Relaxed structures: P63/mmc WS2(0001) on Fm-3m NaBr(110)

11 cells of WS2(0001) on 4 of NaBr(110), with [5-4-10] along [1-10]; the film is strained by +4.6% and −1.9% in the plane and +0.0% along its normal. The learned potential PET-MAD placed the film on the substrate, for up to three pairs of terminations. DFT then relaxed up to 6 Å on each side of the interface, with the rest of the substrate held and the rest of the film rigid, and the same atoms of each slab alone.

The interface (36 Br, 36 Na, 88 S and 44 W atoms), relaxed in r2SCAN+rVV10:
204
Lattice="8.3299 0 0 0 11.7803 0 0 0 56" pbc="T T F"
Br 0.007 2.943 7.349
Br 4.172 2.943 7.349
Br 0.007 8.834 7.349
Br 4.172 8.834 7.349
Na 4.161 0 7.577
Na 8.326 0 7.577
Na 4.161 5.89 7.577
Na 8.326 5.89 7.577
Na 2.09 2.946 9.381
Na 6.255 2.946 9.381
Na 2.09 8.836 9.381
Na 6.255 8.836 9.381
Br 2.081 -0.001 9.509
Br 6.246 -0.001 9.509
Br 2.081 5.889 9.509
Br 6.246 5.889 9.509
Br 0.001 2.944 11.541
Br 4.166 2.944 11.541
Br 0.001 8.834 11.541
Br 4.166 8.834 11.541
Na 4.162 -0.001 11.593
Na 8.327 -0.001 11.593
Na 4.162 5.889 11.593
Na 8.327 5.889 11.593
Br 2.083 0 13.645
Br 6.247 0 13.645
Na 2.083 2.945 13.645
Na 6.247 2.945 13.645
Br 2.083 5.89 13.645
Br 6.247 5.89 13.645
Na 2.083 8.835 13.645
Na 6.247 8.835 13.645
Na 0 0 15.728
Na 4.165 0 15.728
Br 0 2.945 15.728
Br 4.165 2.945 15.728
Na 0 5.89 15.728
Na 4.165 5.89 15.728
Br 0 8.835 15.728
Br 4.165 8.835 15.728
Br 2.083 0 17.81
Br 6.247 0 17.81
Na 2.083 2.945 17.81
Na 6.247 2.945 17.81
Br 2.083 5.89 17.81
Br 6.247 5.89 17.81
Na 2.083 8.835 17.81
Na 6.247 8.835 17.81
Na 4.166 0.004 19.861
Br 0.005 2.941 19.86
Br 4.173 2.95 19.856
Na 4.162 5.892 19.867
Na 8.327 5.889 19.866
Br 4.156 8.835 19.874
Br 8.323 8.827 19.87
Na 0.003 11.769 19.861
Na 2.096 2.939 21.946
Br 2.09 11.769 21.948
Br 6.25 11.776 21.942
Na 6.279 2.94 21.966
Br 2.072 5.893 21.968
Br 6.245 5.888 21.966
Na 2.063 8.834 21.991
Na 6.216 8.834 21.98
Na 0.005 0.031 23.887
Br 4.184 2.873 23.893
Br 0.055 2.973 23.943
Na 4.154 5.844 23.907
Na 8.317 5.923 23.933
Br 8.28 8.892 23.95
Na 4.179 11.735 23.906
Br 4.134 8.799 23.992
S 5.012 0.327 27.067
S 1.985 1.401 27.067
S 7.273 2.469 27.092
S 4.26 3.551 27.11
S 1.238 4.609 27.085
S 6.535 5.67 27.08
S 3.502 6.736 27.079
S 0.478 7.804 27.088
S 5.787 8.888 27.068
S 2.738 9.964 27.069
S 8.044 11.039 27.072
W 6.798 0.68 28.627
W 3.768 1.753 28.625
W 0.737 2.817 28.624
W 6.044 3.886 28.646
W 3.017 4.959 28.648
W 8.321 6.029 28.638
W 5.291 7.108 28.622
W 2.259 8.173 28.621
W 7.562 9.239 28.619
W 4.531 10.307 28.612
W 1.504 11.389 28.621
S 5.009 0.317 30.164
S 1.984 1.394 30.171
S 7.29 2.458 30.186
S 4.258 3.53 30.195
S 1.226 4.601 30.185
S 6.529 5.686 30.179
S 3.506 6.76 30.176
S 0.478 7.823 30.178
S 5.777 8.894 30.169
S 2.748 9.963 30.166
S 8.046 11.032 30.166
S 6.848 0.669 33.29
S 3.819 1.74 33.29
S 0.79 2.811 33.29
S 6.091 3.882 33.29
S 3.062 4.953 33.29
S 0.033 6.024 33.29
S 5.333 7.095 33.29
S 2.304 8.166 33.29
S 7.605 9.236 33.29
S 4.576 10.307 33.29
S 1.547 11.378 33.29
W 5.064 0.315 34.84
W 2.034 1.386 34.84
W 7.335 2.457 34.84
W 4.306 3.528 34.84
W 1.277 4.599 34.84
W 6.578 5.67 34.84
W 3.549 6.741 34.84
W 0.52 7.811 34.84
W 5.821 8.882 34.84
W 2.792 9.953 34.84
W 8.092 11.024 34.84
S 6.846 0.671 36.391
S 3.817 1.742 36.391
S 0.788 2.813 36.391
S 6.089 3.884 36.391
S 3.06 4.955 36.391
S 0.031 6.025 36.391
S 5.331 7.096 36.391
S 2.302 8.167 36.391
S 7.603 9.238 36.391
S 4.574 10.309 36.391
S 1.545 11.38 36.391
S 5.063 0.321 39.501
S 2.034 1.392 39.501
S 7.334 2.463 39.501
S 4.305 3.534 39.501
S 1.276 4.605 39.501
S 6.577 5.676 39.501
S 3.548 6.747 39.501
S 0.519 7.818 39.501
S 5.82 8.888 39.501
S 2.791 9.96 39.501
S 8.092 11.03 39.501
W 6.848 0.675 41.049
W 3.818 1.746 41.049
W 0.789 2.816 41.049
W 6.09 3.887 41.049
W 3.061 4.958 41.049
W 0.032 6.029 41.049
W 5.333 7.1 41.049
W 2.304 8.171 41.049
W 7.605 9.242 41.049
W 4.576 10.313 41.049
W 1.547 11.384 41.049
S 5.064 0.32 42.598
S 2.035 1.39 42.598
S 7.336 2.461 42.598
S 4.307 3.532 42.598
S 1.278 4.603 42.598
S 6.579 5.674 42.598
S 3.55 6.745 42.598
S 0.521 7.816 42.598
S 5.822 8.887 42.598
S 2.793 9.958 42.598
S 8.094 11.029 42.598
S 6.874 0.66 45.664
S 3.845 1.731 45.664
S 0.816 2.802 45.664
S 6.117 3.873 45.664
S 3.088 4.944 45.664
S 0.059 6.015 45.664
S 5.36 7.086 45.664
S 2.331 8.157 45.664
S 7.632 9.228 45.664
S 4.603 10.299 45.664
S 1.573 11.37 45.664
W 5.088 0.305 47.214
W 2.059 1.376 47.214
W 7.36 2.447 47.214
W 4.331 3.518 47.214
W 1.302 4.588 47.214
W 6.603 5.659 47.214
W 3.574 6.73 47.214
W 0.544 7.801 47.214
W 5.845 8.872 47.214
W 2.816 9.943 47.214
W 8.117 11.014 47.214
S 6.871 0.661 48.764
S 3.842 1.732 48.764
S 0.813 2.803 48.764
S 6.114 3.874 48.764
S 3.085 4.945 48.764
S 0.056 6.015 48.764
S 5.357 7.087 48.764
S 2.328 8.157 48.764
S 7.628 9.228 48.764
S 4.599 10.299 48.764
S 1.57 11.37 48.764

The strained slab of P63/mmc WS2(0001) alone (88 S and 44 W atoms), relaxed in r2SCAN+rVV10:
132
Lattice="8.3299 0 0 0 11.7803 0 0 0 35.84" pbc="T T F"
S 5.008 0.318 7.102
S 1.979 1.389 7.103
S 7.28 2.46 7.103
S 4.251 3.531 7.102
S 1.222 4.602 7.102
S 6.523 5.673 7.102
S 3.494 6.744 7.102
S 0.465 7.815 7.102
S 5.766 8.886 7.102
S 2.737 9.957 7.102
S 8.038 11.028 7.103
W 6.79 0.673 8.652
W 3.761 1.744 8.652
W 0.732 2.815 8.653
W 6.032 3.886 8.652
W 3.003 4.956 8.652
W 8.304 6.028 8.652
W 5.275 7.098 8.652
W 2.246 8.169 8.652
W 7.547 9.24 8.652
W 4.518 10.311 8.652
W 1.489 11.382 8.652
S 5.003 0.321 10.2
S 1.974 1.391 10.201
S 7.274 2.462 10.201
S 4.246 3.533 10.2
S 1.216 4.604 10.2
S 6.517 5.675 10.2
S 3.489 6.746 10.201
S 0.459 7.817 10.201
S 5.761 8.888 10.201
S 2.731 9.959 10.201
S 8.033 11.029 10.201
S 6.817 0.652 13.264
S 3.788 1.723 13.264
S 0.759 2.794 13.264
S 6.06 3.865 13.264
S 3.031 4.936 13.264
S 0.002 6.007 13.264
S 5.303 7.078 13.264
S 2.274 8.149 13.264
S 7.575 9.22 13.264
S 4.546 10.291 13.264
S 1.517 11.362 13.264
W 5.033 0.298 14.814
W 2.004 1.369 14.814
W 7.305 2.44 14.814
W 4.276 3.511 14.814
W 1.247 4.582 14.814
W 6.548 5.653 14.814
W 3.518 6.724 14.814
W 0.489 7.795 14.814
W 5.79 8.866 14.814
W 2.761 9.937 14.814
W 8.062 11.008 14.814
S 6.816 0.654 16.364
S 3.787 1.725 16.364
S 0.757 2.796 16.364
S 6.058 3.867 16.364
S 3.029 4.938 16.364
S 0 6.009 16.364
S 5.301 7.08 16.364
S 2.272 8.151 16.364
S 7.573 9.222 16.364
S 4.544 10.293 16.364
S 1.515 11.363 16.364
S 5.032 0.304 19.474
S 2.003 1.375 19.474
S 7.304 2.446 19.474
S 4.275 3.517 19.474
S 1.246 4.588 19.474
S 6.547 5.659 19.474
S 3.518 6.73 19.474
S 0.489 7.801 19.474
S 5.789 8.872 19.474
S 2.76 9.943 19.474
S 8.061 11.014 19.474
W 6.817 0.658 21.023
W 3.788 1.729 21.023
W 0.759 2.8 21.023
W 6.06 3.871 21.023
W 3.031 4.942 21.023
W 0.002 6.013 21.023
W 5.303 7.083 21.023
W 2.274 8.154 21.023
W 7.574 9.225 21.023
W 4.545 10.296 21.023
W 1.516 11.367 21.023
S 5.034 0.303 22.572
S 2.005 1.374 22.572
S 7.306 2.445 22.572
S 4.277 3.516 22.572
S 1.248 4.587 22.572
S 6.549 5.657 22.572
S 3.52 6.728 22.572
S 0.49 7.799 22.572
S 5.791 8.87 22.572
S 2.762 9.941 22.572
S 8.063 11.012 22.572
S 6.844 0.644 25.638
S 3.815 1.714 25.638
S 0.786 2.785 25.638
S 6.087 3.856 25.638
S 3.058 4.927 25.638
S 0.029 5.998 25.638
S 5.33 7.069 25.638
S 2.3 8.14 25.638
S 7.601 9.211 25.638
S 4.572 10.282 25.638
S 1.543 11.353 25.638
W 5.058 0.288 27.188
W 2.029 1.359 27.188
W 7.33 2.43 27.188
W 4.301 3.501 27.188
W 1.271 4.572 27.188
W 6.572 5.643 27.188
W 3.543 6.714 27.188
W 0.514 7.785 27.188
W 5.815 8.855 27.188
W 2.786 9.927 27.188
W 8.087 10.997 27.188
S 6.841 0.644 28.738
S 3.812 1.715 28.738
S 0.783 2.786 28.738
S 6.084 3.857 28.738
S 3.055 4.928 28.738
S 0.025 5.999 28.738
S 5.326 7.07 28.738
S 2.297 8.141 28.738
S 7.598 9.212 28.738
S 4.569 10.283 28.738
S 1.54 11.354 28.738
